Relaxed structures: SnS2 on WSeS

In the stack, the two sheets are strained by up to about 3% to share a cell.

The stack (S10Se4Sn3W4), relaxed in r2SCAN+rVV10:
21
Lattice="6.4043 0 0 -3.2022 5.5463 0 0 0 23.5297" pbc="T T F"
Se 0 1.849 6.986
Se 3.203 1.849 6.987
Se -1.6 4.623 6.986
Se 1.602 4.621 6.986
W 0 0.001 8.7
W 3.205 0.001 8.7
W -1.601 2.775 8.701
W 1.601 2.771 8.701
S -0.004 1.849 10.245
S 3.204 1.85 10.248
S -1.598 4.628 10.238
S 1.603 4.616 10.242
S 4.576 0.174 13.61
S 1.379 2.018 13.607
S -1.829 3.86 13.614
Sn 0.309 0.17 15.063
Sn 3.512 2.018 15.063
Sn 0.31 3.866 15.063
S 2.444 0.17 16.516
S -0.755 2.019 16.518
S 2.444 3.869 16.517
